Relaxed crystal structures

Ba4Cr2S4I5 (I4/m), relaxed in r2SCAN+rVV10:
{"group": "I4/m", "cell": {"a": 13.777, "c": 5.186}, "sites": [["Ba", "8h", 0.0611, 0.2487, 0], ["Cr", "4d", 0, 0.5, 0.25], ["S", "8h", 0.1024, 0.5883, 0], ["I", "2a", 0, 0, 0], ["I", "8h", 0.2978, 0.3688, 0]]}

Cr2SI2 (Fddd), relaxed in r2SCAN+rVV10:
{"group": "Fddd", "origin": 2, "cell": {"a": 8.042, "b": 12.404, "c": 11.827}, "sites": [["Cr", "16c", 0, 0, 0], ["S", "8a", 0.125, 0.125, 0.125], ["I", "16g", 0.125, 0.125, 0.8256]]}

NiCr2S2Cl4 (C2/m), relaxed in r2SCAN+rVV10:
{"group": "C2/m", "cell": {"a": 5.925, "b": 10.502, "c": 6.072, "beta": 108.37}, "sites": [["Ni", "2a", 0, 0, 0], ["Cr", "4g", 0, 0.343, 0], ["S", "4i", 0.7388, 0, 0.2202], ["Cl", "8j", 0.2462, 0.1703, 0.2351]]}

Cr2SI3 (Ima2), relaxed in r2SCAN+rVV10:
{"group": "Ima2", "cell": {"a": 7.648, "b": 10.64, "c": 8.249}, "sites": [["Cr", "4a", 0, 0, 0], ["Cr", "4b", 0.25, 0.231, 0.2138], ["S", "4b", 0.25, 0.0125, 0.1795], ["I", "4b", 0.25, 0.0071, 0.7473], ["I", "8c", 0.0055, 0.7363, 0.9702]]}

Cr2SeSI2 (Imm2), relaxed in r2SCAN+rVV10:
{"group": "Imm2", "cell": {"a": 7.567, "b": 7.709, "c": 10.783}, "sites": [["Cr", "4c", 0.2235, 0, 0.116], ["Cr", "4d", 0, 0.2294, 0.8896], ["S", "4d", 0, 0.2112, 0.1078], ["Se", "4c", 0.2296, 0, 0.8868], ["I", "4d", 0, 0.2533, 0.6296], ["I", "4c", 0.2491, 0, 0.3793]]}

ScCrS3 (R3c), relaxed in r2SCAN:
{"group": "R3c", "cell": {"a": 6.254, "c": 16.891}, "sites": [["Sc", "6a", 0, 0, 0.3], ["Cr", "6a", 0, 0, -0.0083], ["S", "18b", 0.0368, 0.346, 0.0667]]}

NiCr2S2Cl4 (P-1), relaxed in r2SCAN+rVV10:
{"group": "P-1", "cell": {"a": 6.033, "b": 6.031, "c": 6.707, "alpha": 62.91, "beta": 116.99, "gamma": 121.12}, "sites": [["Ni", "1a", 0, 0, 0], ["Cr", "2i", 0.6568, 0.3429, -0.0001], ["S", "2i", 0.7411, 0.5933, 0.2216], ["Cl", "2i", 0.0782, 0.261, 0.2365], ["Cl", "2i", 0.4196, 0.9212, 0.2369]]}

NiCr2S2Cl4 (P-1), relaxed in r2SCAN:
{"group": "P-1", "cell": {"a": 6.067, "b": 6.064, "c": 6.963, "alpha": 63.83, "beta": 115.94, "gamma": 121.19}, "sites": [["Ni", "1a", 0, 0, 0], ["Cr", "2i", 0.6565, 0.3432, 0], ["S", "2i", 0.7365, 0.5972, 0.2098], ["Cl", "2i", 0.0741, 0.2654, 0.2252], ["Cl", "2i", 0.4156, 0.9247, 0.2255]]}
